Relaxed structures from a DFT study of Al on Si's site in Si2N2O (Cmc21)

They can include metastable forms, forms that only their symmetry keeps from distorting, and reference structures, such as a clean host or a free molecule. Many lattices were held, and may come from another functional. Learned potentials proposed many of the starting structures, and made any amorphous part.

A supercell with the defect (1 Al, 32 N, 16 O and 31 Si atoms, charge -1), relaxed in r2SCAN:
80
Lattice="8.8847 5.501 0 4.4423 -8.2515 4.8559 4.4423 2.7505 -9.7118" pbc="T T T"
Si 7.318 -0.831 -7.282
Si 6.014 1.922 -7.279
Si 11.747 1.916 -7.284
Si 10.457 4.677 -7.289
O 4.454 1.595 -6.964
O 8.897 4.351 -6.984
N 6.935 0.674 -6.53
N 10.809 0.688 -6.534
N 6.399 3.42 -6.516
N 11.401 3.438 -6.537
N 15.272 3.427 -6.529
N 10.835 6.189 -6.545
Si 6.028 -1.925 -4.854
Al 11.805 -1.883 -4.855
Si 7.305 0.844 -4.858
Si 10.423 0.834 -4.85
Si 16.238 0.832 -4.858
Si 6.004 3.576 -4.855
Si 11.762 3.576 -4.861
Si 10.463 6.325 -4.873
O 8.911 -4.287 -4.638
O 8.857 1.256 -4.643
O 13.339 3.906 -4.606
O 13.441 -1.471 -4.535
N 11.435 -3.511 -4.083
N 6.392 -3.441 -4.106
N 6.967 -0.682 -4.103
N 15.95 -0.692 -4.11
N 10.719 -0.634 -4.076
N 6.354 2.063 -4.098
N 11.38 2.075 -4.107
N 10.834 4.818 -4.113
Si 6.007 -3.581 -2.435
Si 11.763 -3.588 -2.439
Si 7.311 -0.826 -2.42
Si 10.431 -0.823 -2.432
Si 16.223 -0.823 -2.424
Si 6.004 1.925 -2.418
Si 11.745 1.912 -2.434
Si 10.466 4.679 -2.435
O 4.441 1.57 -2.182
O 13.321 1.584 -2.19
O 8.893 4.343 -2.197
O 8.865 -1.165 -2.102
N 6.945 -4.811 -1.682
N 6.351 -2.058 -1.689
N 11.373 -2.071 -1.679
N 1.952 0.678 -1.682
N 6.944 0.686 -1.672
N 10.821 0.684 -1.658
N 6.406 3.427 -1.669
N 11.383 3.427 -1.679
Si 7.304 -4.67 -0.002
Si 2.849 -1.928 -0.001
Si 5.989 -1.918 -0.011
Si 11.754 -1.931 -0.013
Si 1.601 0.834 0.005
Si 7.313 0.825 0.003
Si 10.459 0.819 0.008
Si 6.053 3.605 0.017
O 8.876 -4.321 0.239
O 4.419 -1.572 0.246
O 13.33 -1.602 0.236
O 8.887 1.145 0.263
N 6.963 -6.201 0.72
N 6.35 -3.429 0.724
N 1.888 -0.716 0.746
N 6.933 -0.688 0.749
N 11.383 -3.437 0.755
N 10.833 -0.691 0.759
N 6.397 2.067 0.754
N 11.389 2.058 0.757
Si 7.312 -6.315 2.412
Si 6.023 -3.589 2.417
Si 11.761 -3.584 2.426
Si 10.458 -0.838 2.431
O 4.442 -3.904 2.673
O 8.883 -1.162 2.667
N 6.969 -4.809 3.081
N 11.393 -2.073 3.184

A supercell with the defect (1 Al, 32 N, 16 O and 31 Si atoms, charge -1), relaxed in HSE06:
80
Lattice="8.8847 5.501 0 4.4423 -8.2515 4.8559 4.4423 2.7505 -9.7118" pbc="T T T"
Si 7.315 -0.828 -7.281
Si 6.016 1.925 -7.277
Si 11.745 1.918 -7.283
Si 10.459 4.679 -7.288
O 4.453 1.615 -6.974
O 8.897 4.367 -6.996
N 6.922 0.67 -6.525
N 10.821 0.685 -6.529
N 6.411 3.417 -6.509
N 11.39 3.435 -6.533
N 15.283 3.423 -6.525
N 10.845 6.185 -6.541
Si 6.03 -1.927 -4.853
Al 11.802 -1.886 -4.855
Si 7.303 0.842 -4.857
Si 16.235 0.83 -4.857
Si 6.006 3.574 -4.852
Si 11.761 3.575 -4.86
Si 10.464 6.323 -4.872
Si 10.425 0.833 -4.849
O 8.91 -4.308 -4.65
O 8.857 1.238 -4.654
O 13.339 3.889 -4.616
O 13.443 -1.493 -4.545
N 11.419 -3.507 -4.076
N 6.404 -3.437 -4.102
N 6.955 -0.678 -4.099
N 15.938 -0.688 -4.105
N 10.733 -0.628 -4.069
N 6.366 2.067 -4.092
N 11.368 2.081 -4.102
N 10.846 4.822 -4.108
Si 6.008 -3.579 -2.434
Si 11.76 -3.586 -2.436
Si 7.309 -0.824 -2.419
Si 10.435 -0.82 -2.429
Si 16.22 -0.82 -2.422
Si 6.006 1.927 -2.416
Si 11.742 1.915 -2.434
Si 10.469 4.68 -2.434
O 4.441 1.589 -2.194
O 13.32 1.602 -2.202
O 8.893 4.362 -2.209
O 8.866 -1.147 -2.114
N 6.933 -4.814 -1.677
N 6.363 -2.061 -1.685
N 11.362 -2.074 -1.673
N 1.965 0.673 -1.678
N 6.932 0.682 -1.667
N 10.833 0.681 -1.652
N 6.419 3.423 -1.664
N 11.371 3.423 -1.674
Si 7.302 -4.672 0
Si 2.848 -1.93 0
Si 5.992 -1.92 -0.01
Si 11.752 -1.933 -0.011
Si 1.602 0.831 0.006
Si 7.312 0.822 0.004
Si 10.462 0.817 0.009
Si 6.057 3.601 0.018
O 8.876 -4.339 0.229
O 4.42 -1.591 0.235
O 13.33 -1.621 0.227
O 8.887 1.125 0.253
N 6.951 -6.198 0.724
N 6.362 -3.425 0.729
N 11.371 -3.433 0.76
N 1.9 -0.713 0.752
N 6.922 -0.685 0.754
N 10.845 -0.687 0.764
N 6.411 2.07 0.759
N 11.377 2.062 0.762
Si 7.309 -6.314 2.413
Si 6.025 -3.586 2.417
Si 11.759 -3.582 2.427
Si 10.46 -0.836 2.432
O 4.441 -3.883 2.661
O 8.883 -1.144 2.655
N 6.955 -4.813 3.084
N 11.38 -2.076 3.189

A supercell with the defect (1 Al, 32 N, 16 O and 31 Si atoms, charge -1), relaxed in PBEsol:
80
Lattice="8.8847 5.501 0 4.4423 -8.2515 4.8559 4.4423 2.7505 -9.7118" pbc="T T T"
Si 7.324 -0.837 -7.285
Si 6.009 1.916 -7.283
Si 11.751 1.91 -7.288
Si 10.452 4.673 -7.292
O 8.898 4.318 -6.958
O 4.455 1.559 -6.94
N 10.818 6.193 -6.555
N 6.955 0.677 -6.54
N 10.79 0.691 -6.544
N 6.382 3.424 -6.526
N 11.42 3.442 -6.548
N 15.254 3.43 -6.538
Si 6.024 -1.919 -4.856
Al 11.814 -1.876 -4.858
Si 10.415 0.839 -4.854
Si 16.246 0.838 -4.859
Si 7.31 0.851 -4.861
Si 5.998 3.582 -4.858
Si 11.768 3.581 -4.864
Si 10.458 6.33 -4.877
O 8.914 -4.247 -4.616
O 8.856 1.295 -4.624
O 13.34 3.94 -4.584
O 13.441 -1.426 -4.506
N 11.462 -3.514 -4.096
N 6.378 -3.444 -4.115
N 6.985 -0.683 -4.112
N 15.974 -0.697 -4.12
N 10.697 -0.642 -4.088
N 6.335 2.06 -4.106
N 11.397 2.07 -4.117
N 10.816 4.814 -4.122
Si 6.002 -3.587 -2.438
Si 11.77 -3.593 -2.442
Si 7.316 -0.831 -2.423
Si 10.424 -0.83 -2.436
Si 16.23 -0.828 -2.426
Si 5.997 1.92 -2.42
Si 11.748 1.905 -2.438
Si 10.46 4.672 -2.439
O 4.44 1.528 -2.162
O 13.32 1.546 -2.17
O 8.892 4.302 -2.177
O 8.864 -1.202 -2.081
N 6.964 -4.807 -1.69
N 6.331 -2.054 -1.7
N 11.389 -2.069 -1.689
N 1.932 0.681 -1.692
N 6.963 0.69 -1.682
N 10.801 0.686 -1.667
N 6.382 3.432 -1.676
N 11.4 3.428 -1.689
Si 7.307 -4.664 -0.003
Si 2.853 -1.922 -0.005
Si 5.982 -1.911 -0.014
Si 11.759 -1.926 -0.016
Si 1.599 0.84 0.002
Si 7.317 0.831 0
Si 10.454 0.824 0.005
Si 6.044 3.615 0.018
O 8.875 -4.284 0.259
O 13.33 -1.567 0.256
O 4.417 -1.535 0.267
O 8.886 1.18 0.287
N 6.981 -6.205 0.711
N 6.329 -3.432 0.715
N 11.399 -3.44 0.746
N 1.867 -0.72 0.736
N 6.949 -0.691 0.74
N 6.376 2.066 0.744
N 11.408 2.055 0.747
N 10.816 -0.694 0.751
Si 7.317 -6.322 2.409
Si 6.02 -3.595 2.414
Si 11.764 -3.59 2.424
Si 10.454 -0.844 2.429
O 4.443 -3.944 2.695
O 8.883 -1.201 2.686
N 6.996 -4.802 3.071
N 11.412 -2.07 3.176

A supercell with the defect (1 Al, 32 N, 16 O and 31 Si atoms, charge -1), relaxed in RPBE:
80
Lattice="8.8847 5.501 0 4.4423 -8.2515 4.8559 4.4423 2.7505 -9.7118" pbc="T T T"
Si 7.333 -0.848 -7.285
Si 6.003 1.904 -7.284
Si 11.757 1.901 -7.288
Si 10.444 4.663 -7.292
O 4.455 1.503 -6.927
O 8.896 4.267 -6.941
N 10.766 0.694 -6.552
N 11.444 3.445 -6.556
N 10.791 6.198 -6.564
N 6.984 0.681 -6.548
N 6.353 3.427 -6.536
N 15.229 3.434 -6.547
Si 6.018 -1.91 -4.857
Al 11.823 -1.866 -4.858
Si 10.41 0.846 -4.854
Si 16.254 0.847 -4.86
Si 7.318 0.86 -4.861
Si 5.991 3.591 -4.859
Si 11.773 3.59 -4.865
Si 10.45 6.34 -4.878
O 8.915 -4.198 -4.596
O 8.858 1.343 -4.606
O 13.339 3.99 -4.568
O 13.442 -1.37 -4.493
N 11.492 -3.521 -4.107
N 7.008 -0.687 -4.12
N 16.001 -0.702 -4.129
N 10.67 -0.649 -4.098
N 6.31 2.057 -4.115
N 11.423 2.064 -4.125
N 15.238 2.053 -4.124
N 10.79 4.81 -4.131
Si 5.997 -3.595 -2.439
Si 11.774 -3.604 -2.445
Si 7.321 -0.84 -2.423
Si 10.417 -0.838 -2.439
Si 16.237 -0.838 -2.428
Si 5.99 1.911 -2.421
Si 11.756 1.897 -2.438
Si 10.454 4.663 -2.439
O 13.321 1.496 -2.153
O 8.892 4.25 -2.162
O 8.863 -1.251 -2.067
O 4.439 1.479 -2.147
N 6.99 -4.803 -1.7
N 11.412 -2.065 -1.7
N 6.306 -2.049 -1.708
N 1.904 0.687 -1.7
N 6.988 0.696 -1.69
N 10.776 0.691 -1.676
N 6.355 3.437 -1.684
N 11.427 3.434 -1.697
Si 7.313 -4.655 -0.004
Si 2.86 -1.913 -0.005
Si 5.977 -1.902 -0.014
Si 11.763 -1.916 -0.019
Si 1.593 0.849 0.002
Si 7.322 0.843 0
Si 10.447 0.835 0.005
Si 6.035 3.628 0.017
O 8.875 -4.235 0.275
O 4.418 -1.484 0.285
O 13.328 -1.515 0.27
O 8.885 1.234 0.303
N 7.004 -6.209 0.703
N 6.304 -3.437 0.707
N 11.423 -3.444 0.737
N 1.842 -0.725 0.727
N 6.975 -0.694 0.732
N 10.788 -0.698 0.742
N 6.346 2.063 0.735
N 11.435 2.051 0.739
Si 7.323 -6.33 2.408
Si 6.016 -3.606 2.414
Si 11.77 -3.6 2.422
Si 10.448 -0.853 2.428
O 4.446 -4 2.711
O 8.883 -1.25 2.704
N 7.027 -4.796 3.062
N 11.439 -2.065 3.167
